Relaxed structures: F-43m ErNiSb(110) on F-43m GaAs(110)

3 cells of ErNiSb(110) on 4 of GaAs(110), with [1-1-2] along [1-10]; the film is strained by +4.3% and +4.3% in the plane and −2.7% along its normal. The learned potential PET-MAD placed the film on the substrate, for up to three pairs of terminations. DFT then relaxed up to 6 Å on each side of the interface, with the rest of the substrate held and the rest of the film rigid, and the same atoms of each slab alone.

The interface (48 As, 30 Er, 48 Ga, 30 Ni and 30 Sb atoms), relaxed in r2SCAN+rVV10:
186
Lattice="7.9899 0 0 0 11.2994 0 0 0 57.6" pbc="T T F"
As 3.987 1.229 6.833
As 7.982 1.229 6.833
As 3.987 6.878 6.833
As 7.982 6.878 6.833
Ga 1.99 2.421 7.502
Ga 5.985 2.421 7.502
Ga 1.99 8.071 7.502
Ga 5.985 8.071 7.502
Ga 3.994 0.015 8.986
Ga 7.989 0.015 8.986
Ga 3.994 5.665 8.986
Ga 7.989 5.665 8.986
As 1.995 4.246 9.086
As 5.99 4.246 9.086
As 1.995 9.896 9.086
As 5.99 9.896 9.086
As 3.994 1.387 11.052
As 7.989 1.387 11.052
Ga 1.997 2.811 11.084
Ga 5.992 2.811 11.084
As 3.994 7.037 11.052
As 7.989 7.037 11.052
Ga 1.997 8.46 11.084
Ga 5.992 8.46 11.084
Ga 0 0 13.065
Ga 3.995 0 13.065
As 1.998 4.237 13.065
As 5.992 4.237 13.065
Ga 0 5.65 13.065
Ga 3.995 5.65 13.065
As 1.998 9.887 13.065
As 5.992 9.887 13.065
As 0 1.412 15.063
As 3.995 1.412 15.063
Ga 1.998 2.825 15.063
Ga 5.992 2.825 15.063
As 0 7.062 15.063
As 3.995 7.062 15.063
Ga 1.998 8.475 15.063
Ga 5.992 8.475 15.063
Ga 0 0 17.06
Ga 3.995 0 17.06
As 1.998 4.237 17.06
As 5.992 4.237 17.06
Ga 0 5.65 17.06
Ga 3.995 5.65 17.06
As 1.998 9.887 17.06
As 5.992 9.887 17.06
As 0 1.412 19.058
As 3.995 1.412 19.058
Ga 1.998 2.825 19.058
Ga 5.992 2.825 19.058
As 0 7.062 19.058
As 3.995 7.062 19.058
Ga 1.998 8.475 19.058
Ga 5.992 8.475 19.058
Ga 0 0 21.055
Ga 3.995 0 21.055
As 1.998 4.237 21.055
As 5.992 4.237 21.055
Ga 0 5.65 21.055
Ga 3.995 5.65 21.055
As 1.998 9.887 21.055
As 5.992 9.887 21.055
As 0 1.412 23.053
As 3.995 1.412 23.053
Ga 1.998 2.825 23.053
Ga 5.992 2.825 23.053
As 0 7.062 23.053
As 3.995 7.062 23.053
Ga 1.998 8.475 23.053
Ga 5.992 8.475 23.053
As 2.014 4.295 25.026
Ga 4.049 5.643 25.037
Ga 7.926 5.59 25.012
As 2.006 9.878 25.042
As 5.994 9.94 25.046
Ga 0.026 0.019 25.055
Ga 3.98 0.024 25.086
As 5.966 4.137 25.096
As 7.889 7.024 26.945
Ga 1.951 8.307 26.909
As 0.121 1.525 27.019
As 4.051 7.059 27.013
Ga 5.978 2.716 27.144
Ga 2.073 3.009 27.079
Ga 5.985 8.563 27.06
As 3.898 1.384 27.184
As 5.998 10.235 28.913
Ga 0.292 11.291 28.852
As 1.846 9.357 29.033
As 5.995 4.179 29.137
Ga 4.104 5.813 29.12
Ga 3.609 11.073 29.105
As 2.041 4.303 29.185
Ga 7.834 6.077 29.191
Er 4.445 2.299 31.013
Er 7.546 9.328 31.025
Ni 4.86 10.444 31.063
Sb 1.649 0.663 31.177
Ni 1.778 3.232 31.341
Er 1.926 6.051 31.293
Sb 4.738 7.638 31.251
Ni 7.282 6.706 31.427
Sb 7.308 4.106 31.557
Sb 5.857 0.228 33.185
Er 3.218 9.669 33.199
Ni 5.78 3.032 33.306
Ni 0.593 10.628 33.286
Sb 3.169 4.003 33.373
Ni 3.246 6.919 33.422
Sb 0.572 7.785 33.449
Er 0.454 2.091 33.511
Er 5.772 5.865 33.517
Ni 4.537 10.611 35.445
Sb 1.893 0.214 35.49
Er 4.503 2.086 35.491
Ni 1.906 3.079 35.549
Sb 7.187 4.02 35.55
Er 1.871 5.885 35.535
Sb 4.527 7.847 35.527
Er 7.173 9.692 35.471
Ni 7.226 6.882 35.567
Sb 5.872 0.257 37.655
Er 0.516 2.121 37.656
Ni 5.884 3.09 37.656
Sb 3.208 4.024 37.655
Er 5.842 5.888 37.656
Ni 3.22 6.857 37.656
Sb 0.545 7.79 37.655
Er 3.179 9.654 37.656
Ni 0.557 10.623 37.656
Sb 1.877 0.257 39.805
Er 4.511 2.121 39.806
Ni 1.889 3.09 39.806
Sb 7.203 4.024 39.805
Er 1.847 5.888 39.806
Ni 7.215 6.857 39.806
Sb 4.54 7.79 39.805
Er 7.174 9.654 39.806
Ni 4.552 10.623 39.806
Sb 5.872 0.257 41.955
Er 0.516 2.121 41.956
Ni 5.884 3.09 41.956
Sb 3.208 4.024 41.955
Er 5.842 5.888 41.956
Ni 3.22 6.857 41.956
Sb 0.545 7.79 41.955
Er 3.179 9.654 41.956
Ni 0.557 10.623 41.956
Sb 1.877 0.257 44.105
Er 4.511 2.121 44.106
Ni 1.889 3.09 44.105
Sb 7.203 4.024 44.105
Er 1.847 5.888 44.106
Ni 7.215 6.857 44.105
Sb 4.54 7.79 44.105
Er 7.174 9.654 44.106
Ni 4.552 10.623 44.105
Sb 5.872 0.257 46.254
Er 0.516 2.121 46.256
Ni 5.884 3.09 46.255
Sb 3.208 4.024 46.254
Er 5.842 5.888 46.256
Ni 3.22 6.857 46.255
Sb 0.545 7.79 46.254
Er 3.179 9.654 46.256
Ni 0.557 10.623 46.255
Er 4.504 2.117 48.443
Er 1.841 5.884 48.443
Er 7.168 9.65 48.443
Sb 1.88 0.262 48.463
Ni 1.865 3.076 48.453
Sb 7.206 4.028 48.463
Ni 7.191 6.842 48.453
Sb 4.543 7.795 48.463
Ni 4.528 10.609 48.453
Ni 5.821 3.056 50.441
Ni 3.157 6.822 50.441
Ni 0.494 10.589 50.441
Er 0.535 2.138 50.614
Er 5.862 5.905 50.614
Er 3.198 9.671 50.614
Sb 5.923 0.298 50.687
Sb 3.26 4.065 50.687
Sb 0.597 7.831 50.687

The strained slab of F-43m ErNiSb(110) alone (30 Er, 30 Ni and 30 Sb atoms), relaxed in r2SCAN+rVV10:
90
Lattice="7.9899 0 0 0 11.2994 0 0 0 33.6" pbc="T T F"
Sb 1.923 0.295 7.102
Sb 7.25 4.061 7.102
Sb 4.587 7.828 7.102
Er 4.509 2.123 7.216
Er 1.846 5.89 7.216
Er 7.172 9.656 7.216
Ni 1.868 3.081 7.373
Ni 7.195 6.848 7.373
Ni 4.532 10.614 7.373
Sb 5.888 0.273 9.291
Er 0.506 2.116 9.287
Ni 5.826 3.049 9.296
Sb 3.224 4.04 9.291
Er 5.832 5.882 9.287
Ni 3.162 6.815 9.296
Sb 0.561 7.806 9.291
Er 3.169 9.649 9.287
Ni 0.499 10.582 9.296
Sb 1.873 0.258 11.443
Er 4.507 2.119 11.445
Sb 7.199 4.025 11.443
Er 1.843 5.885 11.445
Sb 4.536 7.791 11.443
Er 7.17 9.652 11.445
Ni 1.903 3.1 11.452
Ni 7.23 6.867 11.452
Ni 4.566 10.633 11.452
Sb 5.877 0.263 13.586
Er 0.521 2.126 13.588
Ni 5.889 3.096 13.587
Sb 3.214 4.029 13.586
Er 5.848 5.893 13.588
Ni 3.226 6.862 13.587
Sb 0.55 7.796 13.586
Er 3.184 9.659 13.588
Ni 0.562 10.629 13.587
Sb 1.882 0.263 15.736
Er 4.516 2.126 15.737
Ni 1.894 3.096 15.737
Sb 7.209 4.029 15.736
Er 1.853 5.893 15.737
Ni 7.22 6.862 15.737
Sb 4.545 7.796 15.736
Er 7.179 9.659 15.737
Ni 4.557 10.629 15.737
Sb 5.877 0.263 17.886
Er 0.521 2.126 17.887
Ni 5.889 3.096 17.887
Sb 3.214 4.029 17.886
Er 5.848 5.893 17.887
Ni 3.226 6.862 17.887
Sb 0.55 7.796 17.886
Er 3.184 9.659 17.887
Ni 0.562 10.629 17.887
Sb 1.882 0.263 20.036
Er 4.516 2.126 20.037
Ni 1.894 3.096 20.037
Sb 7.209 4.029 20.036
Er 1.853 5.893 20.037
Ni 7.22 6.862 20.037
Sb 4.545 7.796 20.036
Er 7.179 9.659 20.037
Ni 4.557 10.629 20.037
Sb 5.877 0.263 22.186
Er 0.521 2.126 22.187
Ni 5.889 3.096 22.187
Sb 3.214 4.029 22.186
Er 5.848 5.893 22.187
Ni 3.226 6.862 22.187
Sb 0.55 7.796 22.186
Er 3.184 9.659 22.187
Ni 0.562 10.629 22.187
Sb 1.885 0.267 24.394
Er 4.51 2.122 24.375
Ni 1.87 3.081 24.384
Sb 7.212 4.034 24.394
Er 1.846 5.889 24.375
Ni 7.196 6.848 24.384
Sb 4.548 7.8 24.394
Er 7.173 9.655 24.375
Ni 4.533 10.614 24.384
Ni 5.826 3.061 26.372
Ni 3.163 6.827 26.372
Ni 0.499 10.594 26.372
Er 0.54 2.143 26.546
Er 5.867 5.91 26.546
Er 3.204 9.676 26.546
Sb 5.929 0.303 26.618
Sb 3.265 4.07 26.618
Sb 0.602 7.836 26.618
